Relaxed structures: Pmn21 Ag3AsS4(010) on I-42d CuInS2(101)

2 cells of Ag3AsS4(010) on 3 of CuInS2(101), with [001] along [11-1]; the film is strained by +3.4% and −2.4% in the plane and −0.4% along its normal. The learned potential PET-MAD placed the film on the substrate, for up to three pairs of terminations. DFT then relaxed up to 6 Å on each side of the interface, with the rest of the substrate held and the rest of the film rigid, and the same atoms of each slab alone.

The interface (48 Ag, 16 As, 30 Cu, 30 In and 124 S atoms), relaxed in r2SCAN+rVV10:
248
Lattice="-2.7485 6.1944 0 -13.7427 -6.1944 0 0 0 64.8" pbc="T T F"
S -12.278 -4.136 6.731
S -9.529 2.058 6.731
S -4.032 2.058 6.731
Cu -13.749 -5.532 7.368
Cu -11 0.662 7.368
Cu -5.503 0.662 7.368
Cu -13.433 -2.775 8.019
Cu -7.936 -2.775 8.019
Cu -5.187 3.42 8.019
S -12.501 -0.626 8.198
S -7.004 -0.626 8.198
S -1.507 -0.626 8.198
In -11.098 -4.754 8.779
In -8.35 1.441 8.779
In -2.853 1.441 8.779
S -15.016 -2.957 9.563
S -9.519 -2.957 9.563
S -6.77 3.237 9.563
In -10.993 -1.04 10.147
In -5.496 -1.04 10.147
In -2.747 5.154 10.147
S -12.349 -5.336 10.887
S -9.6 0.859 10.887
S -4.103 0.859 10.887
Cu -13.73 -3.565 11.369
Cu -8.233 -3.566 11.369
Cu -5.484 2.629 11.369
S -12.528 -1.709 11.981
S -7.031 -1.709 11.981
S -4.282 4.486 11.981
Cu -13.743 0.145 12.597
Cu -8.246 0.145 12.597
Cu -2.749 0.145 12.597
S -9.62 -4.267 13.07
S -6.871 1.927 13.07
S -1.374 1.927 13.07
In -10.994 -2.343 13.828
In -5.497 -2.343 13.828
In -2.749 3.852 13.828
S -14.957 -0.489 14.444
S -9.46 -0.489 14.444
S -3.963 -0.489 14.444
In -13.743 -4.83 15.06
In -10.994 1.364 15.06
In -5.497 1.364 15.06
S -12.368 -2.906 15.819
S -6.871 -2.906 15.819
S -4.123 3.289 15.819
Cu -13.743 -1.123 16.292
Cu -8.246 -1.123 16.292
Cu -2.748 -1.123 16.292
S -12.528 0.73 16.907
S -7.031 0.73 16.907
S -1.534 0.73 16.907
Cu -10.994 -3.611 17.523
Cu -8.246 2.584 17.523
Cu -2.749 2.584 17.523
S -15.117 -1.828 17.996
S -9.62 -1.828 17.996
S -4.123 -1.828 17.996
In -13.743 -6.098 18.755
In -10.994 0.097 18.755
In -5.497 0.096 18.755
S -12.209 -4.244 19.37
S -9.46 1.95 19.37
S -3.963 1.95 19.37
In -13.743 -2.391 19.986
In -8.246 -2.391 19.986
In -5.497 3.803 19.986
S -12.368 -0.467 20.745
S -6.871 -0.467 20.745
S -1.374 -0.467 20.745
Cu -10.994 -4.878 21.218
Cu -8.246 1.316 21.218
Cu -2.749 1.316 21.218
S -9.78 -3.025 21.834
S -7.031 3.17 21.834
S -1.534 3.17 21.834
Cu -10.994 -1.171 22.45
Cu -5.497 -1.171 22.45
Cu -2.749 5.023 22.45
S -15.117 0.611 22.922
S -9.62 0.611 22.922
S -4.123 0.611 22.922
In -13.743 -3.659 23.681
In -8.246 -3.659 23.681
In -5.497 2.536 23.681
S -12.209 -1.805 24.297
S -6.712 -1.805 24.297
S -3.963 4.389 24.297
In -13.743 0.048 24.913
In -8.246 0.048 24.913
In -2.749 0.048 24.913
S -1.443 2.014 25.643
S -9.559 -4.267 25.693
S -6.856 1.972 25.674
Cu -10.863 -2.432 26.058
Cu -5.539 -2.479 26.184
Cu -2.82 3.771 26.189
S -4.298 -0.605 26.739
S -15.357 -0.531 26.73
S -9.714 -0.601 26.794
Cu -13.816 -4.871 27.342
Cu -5.477 1.278 27.362
Cu -11.022 1.204 27.492
S -12.425 -3.075 27.623
S -4.159 3.106 27.936
S -9.51 2.901 27.972
In -13.593 -1.038 28.369
In -8.122 -1.303 28.616
In -2.917 -1.222 28.697
S -1.342 0.672 29.146
S -6.533 0.509 29.241
S -12.345 0.8 29.326
In -11.128 -3.46 29.683
In -8.048 2.319 29.928
In -2.819 2.536 29.938
S -14.687 -1.975 30.464
S -9.631 -1.721 30.456
S -4.127 -1.858 30.741
Ag -13.985 -5.538 31.345
S -13.141 -3.066 31.387
Ag -6.275 -0.85 32.033
S -8.011 1.107 32.24
S -3.827 2.385 32.247
S -11.343 -0.043 32.662
Ag -2.717 0.258 33.037
Ag -10.104 -2.244 33.112
S -7.625 -2.794 33.41
As -2.217 3.782 33.401
As -9.875 1.268 33.513
Ag -6.224 2.544 33.456
S -3.077 5.852 33.531
S -11.573 -4.091 34.017
S -4.488 -1.27 33.997
Ag -13.037 0.035 34.506
S -9.268 0.512 35.494
S -2.474 3.085 35.466
Ag -1.306 0.81 35.594
Ag -8.378 -1.898 35.684
S -5.714 1.597 35.792
As -4.878 -0.429 35.989
As -11.799 -3.439 36.066
S -12.779 -1.502 36.395
Ag -15.38 -1.141 36.806
Ag -4.5 3.726 36.834
Ag -11.346 0.627 36.885
Ag -7.937 2.168 36.909
S -13.082 -4.866 37.125
S -9.862 -3.421 37.125
S -6.211 -1.769 37.125
S -2.991 -0.324 37.125
S -14.67 -1.866 39.263
S -11.02 -0.218 39.261
S -7.798 1.231 39.263
S -4.149 2.879 39.261
Ag -13.399 -4.029 39.532
Ag -10.289 -2.593 39.52
Ag -6.528 -0.932 39.532
Ag -3.418 0.504 39.52
S -7.86 -3.03 40.339
S -0.988 0.067 40.339
As -9.705 1.166 40.357
As -2.834 4.264 40.357
Ag -13.07 -0.521 40.702
Ag -6.199 2.576 40.702
S -11.371 -4.335 40.983
S -4.5 -1.238 40.983
S -9.304 0.317 42.342
S -2.433 3.414 42.342
Ag -8.273 -2.058 42.632
Ag -1.402 1.039 42.632
As -11.767 -3.484 42.968
S -12.658 -1.482 42.996
As -4.895 -0.386 42.968
S -5.786 1.615 42.996
Ag -15.095 -1.042 43.805
Ag -11.334 0.62 43.792
Ag -8.223 2.055 43.805
Ag -4.463 3.718 43.792
S -13.082 -4.866 44.066
S -9.862 -3.421 44.066
S -6.211 -1.769 44.066
S -2.991 -0.324 44.066
S -14.67 -1.866 46.204
S -11.02 -0.218 46.202
S -7.798 1.231 46.204
S -4.149 2.879 46.202
Ag -13.399 -4.029 46.473
Ag -10.289 -2.593 46.461
Ag -6.528 -0.932 46.473
Ag -3.418 0.504 46.461
S -7.86 -3.03 47.28
S -0.988 0.067 47.28
As -9.705 1.166 47.298
As -2.834 4.264 47.298
Ag -13.07 -0.521 47.643
Ag -6.199 2.576 47.643
S -11.371 -4.335 47.924
S -4.5 -1.238 47.924
S -9.304 0.317 49.283
S -2.433 3.414 49.283
Ag -8.273 -2.058 49.572
Ag -1.402 1.039 49.572
As -11.767 -3.484 49.909
S -12.658 -1.482 49.937
As -4.895 -0.386 49.909
S -5.786 1.615 49.937
Ag -15.095 -1.042 50.746
Ag -11.334 0.62 50.733
Ag -8.223 2.055 50.746
Ag -4.463 3.718 50.733
S -13.082 -4.866 51.007
S -9.862 -3.421 51.007
S -6.211 -1.769 51.007
S -2.991 -0.324 51.007
S -14.67 -1.866 53.145
S -11.02 -0.218 53.143
S -7.798 1.231 53.145
S -4.149 2.879 53.143
Ag -13.399 -4.029 53.414
Ag -10.289 -2.593 53.402
Ag -6.528 -0.932 53.414
Ag -3.418 0.504 53.402
S -7.849 -3.033 54.185
S -0.978 0.064 54.185
As -9.702 1.16 54.207
As -2.831 4.257 54.207
Ag -13.112 -0.449 54.715
Ag -6.24 2.648 54.715
S -11.411 -4.252 54.924
S -4.539 -1.154 54.924
S -9.306 0.282 56.181
S -2.435 3.38 56.181
Ag -8.217 -2.178 56.547
Ag -1.345 0.919 56.547
As -11.783 -3.437 56.962
As -4.912 -0.34 56.962
S -12.678 -1.434 57.051
Ag -15.182 -0.74 57.12
Ag -11.524 0.886 57.123
S -5.807 1.663 57.051
Ag -8.311 2.358 57.12
Ag -4.652 3.983 57.123
S -13.097 -4.792 58.063
S -9.896 -3.364 58.058
S -6.226 -1.695 58.063
S -3.025 -0.267 58.058

The strained slab of Pmn21 Ag3AsS4(010) alone (48 Ag, 16 As and 64 S atoms), relaxed in r2SCAN+rVV10:
128
Lattice="-2.7485 6.1944 0 -13.7427 -6.1944 0 0 0 40.32" pbc="T T F"
S -14.704 -1.807 7.259
S -11.058 -0.149 7.252
S -7.834 1.289 7.257
S -4.185 2.949 7.25
Ag -13.611 -3.775 8.176
Ag -10.367 -2.285 8.178
Ag -6.738 -0.676 8.175
Ag -3.498 0.811 8.177
S -7.875 -2.993 8.281
S -1.006 0.104 8.281
As -9.724 1.191 8.345
As -2.852 4.288 8.346
Ag -13.04 -0.621 8.771
Ag -6.168 2.473 8.768
S -11.373 -4.37 9.11
S -4.502 -1.274 9.11
S -9.356 0.366 10.38
S -2.486 3.464 10.38
Ag -8.31 -2.006 10.598
Ag -1.439 1.092 10.598
As -11.77 -3.493 11.085
S -12.662 -1.491 11.128
As -4.899 -0.395 11.085
S -5.792 1.606 11.126
Ag -15.134 -1.055 11.885
Ag -11.342 0.642 11.878
Ag -8.263 2.042 11.886
Ag -4.473 3.738 11.878
S -13.09 -4.862 12.154
S -9.87 -3.418 12.155
S -6.219 -1.765 12.154
S -2.999 -0.321 12.155
S -14.678 -1.862 14.293
S -11.029 -0.215 14.291
S -7.807 1.235 14.293
S -4.157 2.882 14.291
Ag -13.407 -4.026 14.562
Ag -10.297 -2.59 14.55
Ag -6.536 -0.929 14.562
Ag -3.426 0.507 14.55
S -7.868 -3.026 15.369
S -0.997 0.071 15.369
As -9.714 1.17 15.387
As -2.842 4.267 15.387
Ag -13.079 -0.518 15.731
Ag -6.207 2.579 15.731
S -11.38 -4.332 16.013
S -4.508 -1.235 16.013
S -9.312 0.32 17.372
S -2.441 3.417 17.372
Ag -8.281 -2.054 17.661
Ag -1.41 1.043 17.661
As -11.775 -3.48 17.997
S -12.666 -1.479 18.026
As -4.904 -0.383 17.997
S -5.795 1.618 18.026
Ag -15.103 -1.038 18.834
Ag -11.343 0.624 18.822
Ag -8.232 2.059 18.834
Ag -4.471 3.721 18.822
S -13.09 -4.862 19.095
S -9.87 -3.418 19.096
S -6.219 -1.765 19.095
S -2.999 -0.321 19.096
S -14.678 -1.862 21.233
S -11.029 -0.215 21.232
S -7.807 1.235 21.233
S -4.157 2.882 21.232
Ag -13.407 -4.026 21.502
Ag -10.297 -2.59 21.491
Ag -6.536 -0.929 21.502
Ag -3.426 0.507 21.491
S -7.868 -3.026 22.31
S -0.997 0.071 22.31
As -9.714 1.17 22.328
As -2.842 4.267 22.328
Ag -13.079 -0.518 22.672
Ag -6.207 2.579 22.672
S -11.38 -4.332 22.954
S -4.508 -1.235 22.954
S -9.312 0.32 24.313
S -2.441 3.417 24.313
Ag -8.281 -2.054 24.602
Ag -1.41 1.043 24.602
As -11.775 -3.48 24.938
As -4.904 -0.383 24.938
S -12.666 -1.479 24.967
S -5.795 1.618 24.967
Ag -15.103 -1.038 25.775
Ag -11.343 0.624 25.763
Ag -8.232 2.059 25.775
Ag -4.471 3.721 25.763
S -13.09 -4.862 26.036
S -9.87 -3.418 26.037
S -6.219 -1.765 26.036
S -2.999 -0.321 26.037
S -14.678 -1.862 28.174
S -11.029 -0.215 28.172
S -7.807 1.235 28.174
S -4.157 2.882 28.172
Ag -13.407 -4.026 28.443
Ag -10.297 -2.59 28.432
Ag -6.536 -0.929 28.443
Ag -3.426 0.507 28.432
S -7.857 -3.029 29.215
S -0.986 0.068 29.215
As -9.711 1.163 29.237
As -2.839 4.261 29.237
Ag -13.12 -0.446 29.744
Ag -6.249 2.651 29.744
S -11.419 -4.248 29.953
S -4.547 -1.151 29.953
S -9.315 0.286 31.21
S -2.443 3.383 31.21
Ag -8.225 -2.174 31.576
Ag -1.354 0.923 31.576
As -11.791 -3.433 31.991
As -4.92 -0.336 31.991
S -12.687 -1.431 32.081
Ag -15.191 -0.736 32.15
S -5.815 1.666 32.081
Ag -8.319 2.361 32.15
Ag -11.532 0.889 32.153
Ag -4.661 3.987 32.153
S -13.106 -4.788 33.093
S -9.905 -3.36 33.088
S -6.234 -1.691 33.093
S -3.033 -0.263 33.088

The interface (48 Ag, 16 As, 30 Cu, 30 In and 124 S atoms), relaxed in r2SCAN+rVV10:
248
Lattice="-2.7485 6.1944 0 -13.7427 -6.1944 0 0 0 64.8" pbc="T T F"
S -12.39 -0.529 6.732
S -6.893 -0.529 6.732
S -1.396 -0.528 6.732
S -14.881 -2.906 7.933
S -9.383 -2.906 7.933
S -6.635 3.288 7.933
In -13.353 1.217 8.017
In -7.856 1.217 8.017
In -2.358 1.217 8.017
In -10.977 -1.175 8.598
In -5.48 -1.175 8.598
In -2.731 5.019 8.598
S -12.477 -5.368 9.515
S -9.729 0.827 9.515
S -4.232 0.827 9.515
Cu -13.845 -3.522 9.873
Cu -8.348 -3.522 9.873
Cu -5.6 2.672 9.873
S -12.506 -1.733 10.517
S -7.009 -1.733 10.517
S -4.26 4.461 10.517
Cu -13.725 0.115 11.119
Cu -8.227 0.115 11.119
Cu -2.73 0.115 11.119
S -9.634 -4.272 11.629
S -6.885 1.922 11.629
S -1.388 1.922 11.629
In -10.994 -2.343 12.377
In -5.497 -2.343 12.377
In -2.749 3.852 12.377
S -14.957 -0.489 12.992
S -9.46 -0.489 12.992
S -3.963 -0.489 12.992
In -13.743 -4.83 13.608
In -10.994 1.364 13.608
In -5.497 1.364 13.608
S -12.368 -2.906 14.367
S -6.871 -2.906 14.367
S -4.123 3.289 14.367
Cu -13.743 -1.123 14.84
Cu -8.246 -1.123 14.84
Cu -2.748 -1.123 14.84
S -12.528 0.73 15.456
S -7.031 0.73 15.456
S -1.534 0.73 15.456
Cu -10.994 -3.611 16.071
Cu -8.246 2.584 16.071
Cu -2.749 2.584 16.071
S -15.117 -1.828 16.544
S -9.62 -1.828 16.544
S -4.123 -1.828 16.544
In -13.743 -6.098 17.303
In -10.994 0.097 17.303
In -5.497 0.096 17.303
S -12.209 -4.244 17.919
S -9.46 1.95 17.919
S -3.963 1.95 17.919
In -13.743 -2.391 18.534
In -8.246 -2.391 18.534
In -5.497 3.803 18.534
S -12.368 -0.467 19.293
S -6.871 -0.467 19.293
S -1.374 -0.467 19.293
Cu -10.994 -4.878 19.766
Cu -8.246 1.316 19.766
Cu -2.749 1.316 19.766
S -9.78 -3.025 20.382
S -7.031 3.17 20.382
S -1.534 3.17 20.382
Cu -10.994 -1.171 20.998
Cu -5.497 -1.171 20.998
Cu -2.749 5.023 20.998
S -15.117 0.611 21.47
S -9.62 0.611 21.47
S -4.123 0.611 21.47
In -13.743 -3.659 22.229
In -8.246 -3.659 22.229
In -5.497 2.536 22.229
S -12.209 -1.805 22.845
S -6.712 -1.805 22.845
S -3.963 4.389 22.845
In -13.743 0.048 23.461
In -8.246 0.048 23.461
In -2.749 0.048 23.461
S -9.62 -4.222 24.22
S -6.871 1.973 24.22
S -1.374 1.973 24.22
Cu -10.994 -2.439 24.692
Cu -5.497 -2.439 24.692
Cu -2.749 3.755 24.692
S -15.277 -0.586 25.308
S -9.78 -0.586 25.308
S -4.282 -0.586 25.308
Cu -13.673 -4.875 25.863
Cu -5.522 1.244 25.925
Cu -11.045 1.24 25.987
S -12.358 -3.095 26.418
S -9.614 3.023 26.384
S -4.141 3.024 26.353
In -5.448 4.971 27.105
In -8.296 -1.294 27.169
In -13.736 -1.173 27.171
S -1.259 0.705 27.622
S -6.712 0.531 27.764
S -12.258 0.716 27.909
In -8.168 2.475 28.335
In -2.827 2.469 28.386
In -11.163 -3.694 28.535
S -15.292 -1.683 29.057
S -9.867 -1.586 29.136
Cu -5.066 0.021 29.135
Cu -13.518 -5.874 29.208
S -6.663 4.28 29.167
Cu -10.931 0.422 29.775
Cu -8.324 -2.757 30.004
S -3.971 1.54 30.309
S -9.492 2.088 30.336
S -12.661 -4.231 30.384
Cu -13.912 -2.442 30.637
Cu -5.323 3.339 30.702
Ag -2.575 0.243 32.007
S -11.157 0.359 32.117
S -14.292 -1.185 32.403
S -7.352 2.523 32.368
S -4.331 4.166 32.638
Ag -12.569 -5.11 32.831
Ag -8.816 -3.473 32.771
Ag -5.633 -1.553 33.094
S -11.299 -2.906 33.433
As -12.353 -0.991 33.424
Ag -9.059 0.967 33.526
S -4.581 0.671 33.623
As -5.579 2.625 33.65
S -7.997 -1.421 33.995
S -1.042 1.484 33.965
Ag -2.146 3.744 34.003
S -12.707 0.023 35.363
Ag -4.194 -0.664 35.704
S -5.976 3.225 35.712
Ag -11.059 -3.853 35.755
S -9.536 1.902 35.879
As -7.617 -2.267 36.011
As -0.733 0.786 36.018
S -2.501 5.032 36.15
Ag -3.739 2.932 36.847
Ag -13.773 -1.62 36.888
Ag -10.733 -0.2 36.891
Ag -7.254 1.359 36.888
S -13.16 -4.01 37.13
S -9.509 -2.357 37.13
S -6.289 -0.913 37.13
S -2.637 0.74 37.13
S -14.321 -0.816 39.268
S -11.099 0.634 39.266
S -7.45 2.281 39.268
S -4.228 3.731 39.266
Ag -12.843 -4.846 39.537
Ag -9.082 -3.185 39.526
Ag -5.972 -1.749 39.537
Ag -2.211 -0.088 39.526
S -11.511 -2.749 40.344
S -4.64 0.348 40.344
As -12.414 -0.751 40.362
As -5.543 2.346 40.362
Ag -9.049 0.937 40.707
Ag -2.178 4.034 40.707
S -8 -1.443 40.989
S -1.128 1.654 40.989
S -12.815 0.099 42.348
S -5.944 3.196 42.348
Ag -11.098 -3.721 42.637
Ag -4.227 -0.624 42.637
As -7.604 -2.295 42.973
As -0.733 0.802 42.973
S -9.462 1.898 43.002
S -2.591 4.995 43.002
Ag -13.896 -1.64 43.81
Ag -10.785 -0.205 43.798
Ag -7.025 1.457 43.81
Ag -3.914 2.893 43.798
S -13.16 -4.01 44.071
S -9.509 -2.357 44.072
S -6.289 -0.913 44.071
S -2.637 0.74 44.072
S -14.321 -0.816 46.209
S -11.099 0.634 46.207
S -7.45 2.281 46.209
S -4.228 3.731 46.207
Ag -12.843 -4.846 46.478
Ag -9.082 -3.185 46.467
Ag -5.972 -1.749 46.478
Ag -2.211 -0.088 46.467
S -11.511 -2.749 47.285
As -12.414 -0.751 47.303
S -4.64 0.348 47.285
As -5.543 2.346 47.303
Ag -9.049 0.937 47.648
Ag -2.178 4.034 47.648
S -8 -1.443 47.93
S -1.128 1.654 47.93
S -12.815 0.099 49.288
S -5.944 3.196 49.288
Ag -11.098 -3.721 49.578
Ag -4.227 -0.624 49.578
As -7.604 -2.295 49.914
As -0.733 0.802 49.914
S -9.462 1.898 49.943
S -2.591 4.995 49.943
Ag -10.785 -0.205 50.739
Ag -3.914 2.893 50.739
Ag -13.896 -1.64 50.751
Ag -7.025 1.457 50.751
S -13.16 -4.01 51.012
S -9.509 -2.357 51.012
S -6.289 -0.913 51.012
S -2.637 0.74 51.012
S -11.099 0.634 53.148
S -4.228 3.731 53.148
S -14.321 -0.816 53.15
S -7.45 2.281 53.15
Ag -12.843 -4.846 53.419
Ag -9.082 -3.185 53.408
Ag -5.972 -1.749 53.419
Ag -2.211 -0.088 53.408
S -11.522 -2.746 54.191
As -12.417 -0.744 54.212
S -4.651 0.351 54.191
As -5.546 2.353 54.212
Ag -9.008 0.865 54.72
Ag -2.136 3.962 54.72
S -7.96 -1.527 54.929
S -1.089 1.57 54.929
S -12.813 0.133 56.186
S -5.942 3.23 56.186
Ag -11.154 -3.601 56.552
Ag -4.283 -0.504 56.552
As -7.588 -2.342 56.967
As -0.717 0.755 56.967
Ag -13.808 -1.942 57.126
Ag -10.596 -0.47 57.129
Ag -6.937 1.155 57.126
S -9.441 1.85 57.057
Ag -3.724 2.627 57.129
S -2.57 4.947 57.057
S -13.145 -4.084 58.069
S -9.475 -2.415 58.064
S -6.273 -0.987 58.069
S -2.603 0.683 58.064
